Relaxed surfaces of ZrNi2 (Fd-3m)

Miller indices refer to the conventional cell with roughly a = 6.9 Å. A slab's termination, or an adsorbate's site, needn't be the most stable one. Unless it was free, the lattice is the bulk crystal's, which may come from another functional.

A (100) slab (32 Ni and 16 Zr atoms), relaxed in r2SCAN:
48
Lattice="6.9133 0 0 0 6.9133 0 0 0 28.8267" pbc="T T F"
Zr 0.864 6.049 7.889
Ni 0.231 1.595 8.52
Ni 1.497 3.59 8.52
Ni 3.323 5.416 8.52
Ni 5.318 6.682 8.52
Zr 2.944 1.216 8.902
Zr 5.697 3.969 8.902
Ni 5.222 1.691 10.087
Ni 3.419 3.494 10.087
Ni 1.705 5.208 10.258
Ni 0.023 6.89 10.258
Zr 0.864 2.593 10.872
Zr 4.321 6.049 10.872
Ni 3.443 1.714 11.762
Ni 5.199 3.471 11.762
Ni 0.007 5.192 11.927
Ni 1.722 6.907 11.927
Zr 6.004 0.909 12.699
Zr 2.637 4.276 12.699
Ni 3.504 0.043 13.552
Ni 1.772 1.775 13.552
Ni 6.87 3.41 13.552
Ni 5.138 5.142 13.552
Zr 0.864 6.049 14.342
Zr 4.321 2.593 14.485
Ni 0.047 1.685 15.275
Ni 1.681 3.5 15.275
Ni 3.413 5.232 15.275
Ni 5.228 6.866 15.275
Zr 2.548 0.819 16.128
Zr 6.094 4.366 16.128
Ni 5.178 1.735 16.9
Ni 3.463 3.45 16.9
Ni 6.899 0.014 17.065
Ni 1.742 5.171 17.065
Zr 0.864 2.593 17.955
Zr 4.321 6.049 17.955
Ni 3.48 1.751 18.568
Ni 5.162 3.434 18.568
Ni 1.766 0.037 18.74
Ni 6.876 5.148 18.74
Zr 6.401 0.512 19.924
Zr 2.241 4.673 19.924
Ni 3.688 0.133 20.307
Ni 1.862 1.96 20.307
Ni 6.78 3.225 20.307
Ni 4.954 5.052 20.307
Zr 4.321 2.593 20.937

A (100) slab (16 Ni and 8 Zr atoms), relaxed in r2SCAN with the first 9 atoms held:
24
Lattice="4.8885 0 0 0 4.8885 0 0 0 27.9625" pbc="T T F"
Ni 1.222 1.222 11.821
Ni 1.222 3.666 11.821
Zr 3.666 0 12.685
Ni 0 2.444 13.549
Ni 2.444 2.444 13.549
Zr 1.222 0 14.413
Ni 3.666 1.222 15.278
Ni 3.666 3.666 15.278
Zr 1.222 2.444 16.142
Zr 1.222 0 7.682
Ni 3.666 1.262 8.418
Ni 3.666 3.627 8.418
Zr 1.222 2.444 9.236
Ni 0.005 0 10.084
Ni 2.439 0 10.084
Zr 3.666 2.444 10.949
Ni 2.447 0 16.989
Ni 4.886 0 16.989
Zr 3.666 2.444 17.937
Ni 1.222 1.214 18.671
Ni 1.222 3.675 18.671
Zr 3.666 0 19.705
Ni 2.502 2.444 20.233
Ni 4.831 2.444 20.233

A (111) slab (32 Ni and 16 Zr atoms), relaxed in r2SCAN with the first 22 atoms held:
48
Lattice="4.8885 0 0 0 8.4671 0 0 0 30.9657" pbc="T T F"
Ni 1.222 0.706 11.99
Ni 3.666 4.939 11.99
Zr 3.666 2.117 12.489
Zr 1.222 6.35 12.489
Ni 0 0 13.986
Ni 2.444 0 13.986
Ni 1.222 2.117 13.986
Ni 0 4.234 13.986
Ni 2.444 4.234 13.986
Ni 3.666 6.35 13.986
Zr 3.666 2.117 15.483
Zr 1.222 6.35 15.483
Ni 1.222 3.528 15.982
Ni 3.666 7.761 15.982
Zr 1.222 0.706 16.481
Zr 3.666 4.939 16.481
Ni 3.666 0.706 17.977
Ni 0 2.822 17.977
Ni 2.444 2.822 17.977
Ni 1.222 4.939 17.977
Ni 0 7.056 17.977
Ni 2.444 7.056 17.977
Zr 1.222 0.839 7.752
Ni 3.666 1.808 8.061
Ni 1.222 6.623 8.051
Zr 3.666 7.305 8.234
Zr 1.222 4.047 8.294
Ni 3.666 3.5 9.924
Ni 2.454 1.407 10.036
Ni 4.879 1.407 10.036
Ni 2.45 5.633 9.992
Ni 4.882 5.633 9.992
Ni 1.222 7.768 10.078
Zr 1.222 3.473 11.277
Zr 3.666 7.803 11.31
Zr 1.222 0.871 19.51
Zr 3.666 4.768 19.506
Ni 3.666 2.12 19.983
Ni 1.222 6.371 19.953
Zr 3.666 7.701 20.331
Zr 1.222 3.543 21.041
Ni 2.465 1.27 21.869
Ni 4.868 1.27 21.869
Ni 3.666 3.567 21.894
Ni 2.494 5.719 21.885
Ni 4.839 5.719 21.885
Ni 1.222 7.743 22.001
Zr 3.666 7.709 23.22

A (311) slab (40 Ni and 20 Zr atoms), relaxed in r2SCAN:
60
Lattice="4.8885 0 0 0 16.2132 0 0 0 25.4223" pbc="T T F"
Ni 3.666 3.26 7.823
Zr 1.222 6.949 8.397
Zr 3.666 15.028 8.386
Zr 1.222 3.862 8.537
Ni 3.666 5.506 8.561
Zr 3.666 11.961 8.626
Ni 1.222 13.435 8.617
Ni 2.487 1.379 8.665
Ni 4.845 1.379 8.665
Ni 0.065 9.636 8.768
Ni 2.379 9.636 8.768
Ni 3.666 7.769 9.573
Ni 1.222 15.769 9.557
Zr 3.666 3.464 10.331
Zr 1.222 11.545 10.4
Ni 1.222 1.806 10.623
Ni 0.024 5.941 10.6
Ni 2.42 5.941 10.6
Ni 2.476 13.974 10.62
Ni 4.857 13.974 10.62
Ni 3.666 9.934 10.727
Zr 3.666 0.447 10.862
Zr 1.222 8.561 10.922
Ni 1.222 4.058 11.598
Ni 3.666 12.146 11.686
Zr 3.666 7.704 12.41
Zr 1.222 15.803 12.355
Ni 0.002 2.215 12.66
Ni 2.443 2.215 12.66
Ni 1.222 6.264 12.711
Ni 3.666 14.371 12.711
Ni 0.002 10.313 12.762
Ni 2.443 10.313 12.762
Zr 3.666 4.824 13.013
Zr 1.222 12.938 13.067
Ni 3.666 0.382 13.736
Ni 1.222 8.47 13.825
Zr 1.222 3.967 14.5
Zr 3.666 12.082 14.56
Ni 3.666 2.595 14.696
Ni 0.024 6.587 14.822
Ni 2.42 6.587 14.822
Ni 1.222 10.723 14.799
Ni 2.476 14.767 14.802
Ni 4.857 14.767 14.802
Zr 1.222 0.983 15.023
Zr 3.666 9.065 15.091
Ni 3.666 4.76 15.849
Ni 1.222 12.973 15.865
Ni 0.065 2.893 16.655
Ni 2.379 2.893 16.655
Zr 3.666 0.567 16.796
Ni 2.487 11.149 16.757
Ni 4.845 11.149 16.757
Ni 1.222 15.307 16.805
Ni 3.666 7.023 16.861
Zr 1.222 8.667 16.886
Zr 1.222 5.58 17.025
Zr 3.666 13.714 17.036
Ni 3.666 9.269 17.599

A (110) slab (20 Ni and 10 Zr atoms), relaxed in r2SCAN with the first 12 atoms held:
30
Lattice="4.8885 0 0 0 6.9133 0 0 0 25.9991" pbc="T T F"
Ni 3.666 1.728 11.166
Ni 1.222 5.185 11.166
Zr 1.222 0.864 12.388
Ni 0 3.457 12.388
Ni 2.444 3.457 12.388
Zr 3.666 6.049 12.388
Ni 3.666 1.728 13.611
Ni 1.222 5.185 13.611
Ni 0 0 14.833
Ni 2.444 0 14.833
Zr 1.222 2.593 14.833
Zr 3.666 4.321 14.833
Zr 1.222 0.991 7.571
Zr 3.666 5.922 7.571
Ni 0 3.457 7.858
Ni 2.444 3.457 7.858
Ni 3.666 1.549 8.554
Ni 1.222 5.365 8.554
Ni 0 0 9.946
Ni 2.444 0 9.946
Zr 1.222 2.57 10.01
Zr 3.666 4.343 10.01
Ni 3.666 1.729 16.013
Ni 1.222 5.184 16.013
Ni 0 3.457 17.174
Ni 2.444 3.457 17.174
Zr 1.222 0.983 17.368
Zr 3.666 5.931 17.368
Ni 3.666 1.485 18.3
Ni 1.222 5.429 18.3

A (331) slab (56 Ni and 28 Zr atoms), relaxed in r2SCAN with the first 30 atoms held:
84
Lattice="4.8885 0 0 0 21.3084 0 0 0 26.1022" pbc="T T F"
Ni 0 1.682 11.465
Ni 2.444 1.682 11.465
Ni 1.222 7.009 11.465
Ni 0 12.336 11.465
Ni 2.444 12.336 11.465
Ni 3.666 17.664 11.465
Zr 1.222 9.813 12.06
Zr 3.666 20.467 12.06
Ni 3.666 3.645 12.258
Ni 1.222 14.299 12.258
Zr 3.666 8.131 12.456
Zr 1.222 18.785 12.456
Ni 1.222 0.28 13.051
Ni 0 5.607 13.051
Ni 2.444 5.607 13.051
Ni 3.666 10.935 13.051
Ni 0 16.262 13.051
Ni 2.444 16.262 13.051
Zr 1.222 3.084 13.646
Zr 3.666 13.738 13.646
Ni 1.222 7.57 13.844
Ni 3.666 18.224 13.844
Zr 3.666 1.402 14.042
Zr 1.222 12.056 14.042
Ni 3.666 4.206 14.637
Ni 0 9.533 14.637
Ni 2.444 9.533 14.637
Ni 1.222 14.86 14.637
Ni 0 20.187 14.637
Ni 2.444 20.187 14.637
Ni 3.666 2.336 7.776
Zr 3.666 7.468 7.926
Zr 1.222 18.092 7.941
Ni 3.666 10.01 8.435
Ni 1.222 20.639 8.398
Ni 0.004 4.505 8.504
Ni 2.44 4.505 8.504
Ni 0.009 15.224 8.603
Ni 2.435 15.224 8.603
Zr 1.222 1.986 8.861
Zr 1.222 10.575 9.016
Zr 3.666 12.611 8.967
Ni 3.666 17.188 9.046
Zr 3.666 21.286 9.005
Ni 1.222 6.472 9.052
Ni 1.222 13.508 9.76
Ni 3.666 3.053 9.937
Ni 0.008 8.407 9.915
Ni 2.436 8.407 9.915
Ni 2.448 19.082 9.925
Ni 4.885 19.082 9.925
Zr 3.666 5.877 10.422
Zr 1.222 16.541 10.463
Ni 1.222 21.045 10.725
Ni 3.666 10.362 10.752
Zr 1.222 4.198 10.885
Zr 3.666 14.844 10.876
Zr 3.666 7.025 15.226
Zr 1.222 17.671 15.217
Ni 1.222 0.824 15.377
Ni 3.666 11.507 15.35
Zr 1.222 5.328 15.64
Zr 3.666 15.992 15.68
Ni 2.448 2.787 16.177
Ni 4.885 2.787 16.177
Ni 0.008 13.462 16.187
Ni 2.436 13.462 16.187
Ni 3.666 18.816 16.165
Ni 1.222 8.361 16.342
Zr 3.666 0.583 17.098
Ni 3.666 4.681 17.056
Zr 3.666 9.258 17.135
Zr 1.222 11.294 17.087
Ni 1.222 15.397 17.05
Zr 1.222 19.883 17.241
Ni 0.009 6.645 17.5
Ni 2.435 6.645 17.5
Ni 0.004 17.364 17.598
Ni 2.44 17.364 17.598
Ni 1.222 1.23 17.704
Ni 3.666 11.859 17.667
Zr 1.222 3.778 18.161
Zr 3.666 14.401 18.176
Ni 3.666 19.533 18.327

A (211) slab (64 Ni and 32 Zr atoms), relaxed in r2SCAN:
96
Lattice="4.8885 0 0 0 23.9485 0 0 0 26.2894" pbc="T T F"
Ni 0.039 2.168 7.741
Ni 2.405 2.168 7.741
Zr 3.666 4.488 8.201
Ni 1.222 5.783 8.239
Zr 3.666 7.54 8.233
Zr 3.666 16.407 8.298
Ni 1.222 17.72 8.347
Zr 3.666 19.436 8.289
Ni 3.666 0.005 8.393
Ni 3.666 11.945 8.51
Ni 2.483 9.928 9.024
Ni 4.85 9.928 9.024
Ni 2.499 21.91 9.044
Ni 4.834 21.91 9.044
Zr 1.222 0.326 9.267
Zr 1.222 12.411 9.285
Ni 1.222 7.927 9.541
Ni 3.666 14.134 9.468
Ni 1.222 19.939 9.576
Ni 3.666 2.001 9.696
Zr 1.222 3.436 9.731
Zr 1.222 15.514 9.871
Ni 2.466 5.973 10.276
Ni 4.866 5.973 10.276
Ni 2.47 18.005 10.373
Ni 4.863 18.005 10.373
Ni 3.666 3.999 11.04
Zr 3.666 8.531 11.013
Ni 1.222 9.901 11.032
Zr 3.666 11.591 10.994
Zr 3.666 20.51 11.042
Zr 3.666 23.563 11.04
Ni 3.666 16.008 11.051
Ni 1.222 21.922 11.062
Ni 0.018 13.917 11.631
Ni 2.426 13.917 11.631
Ni 0.011 1.999 11.786
Ni 2.434 1.999 11.786
Ni 1.222 11.944 12.33
Ni 3.666 6.032 12.408
Zr 1.222 7.526 12.356
Zr 1.222 19.575 12.398
Ni 1.222 23.945 12.408
Zr 1.222 4.593 12.497
Ni 3.666 18.008 12.523
Zr 1.222 16.688 12.641
Ni 0.004 9.963 13.127
Ni 2.441 9.963 13.127
Ni 2.448 21.969 13.162
Ni 4.885 21.969 13.162
Zr 3.666 15.244 13.648
Zr 3.666 3.39 13.792
Ni 1.222 13.923 13.767
Zr 3.666 0.457 13.933
Ni 1.222 1.951 13.882
Ni 3.666 7.986 13.881
Zr 3.666 12.357 13.891
Ni 3.666 19.988 13.96
Ni 2.455 5.983 14.503
Ni 4.878 5.983 14.503
Ni 2.462 18.014 14.658
Ni 4.871 18.014 14.658
Ni 1.222 3.983 15.25
Zr 1.222 8.368 15.249
Ni 3.666 10.01 15.228
Zr 1.222 11.421 15.247
Ni 1.222 15.924 15.238
Zr 1.222 20.341 15.296
Ni 3.666 22.03 15.258
Zr 1.222 23.4 15.277
Ni 0.026 13.926 15.916
Ni 2.419 13.926 15.916
Ni 0.022 2.01 16.013
Ni 2.422 2.01 16.013
Zr 3.666 16.418 16.419
Zr 3.666 4.547 16.558
Ni 1.222 5.982 16.593
Ni 3.666 0.055 16.749
Ni 3.666 11.992 16.714
Ni 1.222 17.797 16.821
Zr 3.666 7.656 17.022
Zr 3.666 19.521 17.005
Ni 0.054 10.021 17.245
Ni 2.39 10.021 17.245
Ni 0.038 22.003 17.265
Ni 2.406 22.003 17.265
Ni 1.222 19.987 17.78
Ni 1.222 7.978 17.896
Ni 3.666 14.212 17.943
Zr 1.222 12.495 18
Zr 1.222 15.525 17.991
Zr 1.222 0.443 18.057
Ni 3.666 2.2 18.051
Zr 1.222 3.495 18.089
Ni 2.483 5.815 18.548
Ni 4.849 5.815 18.548
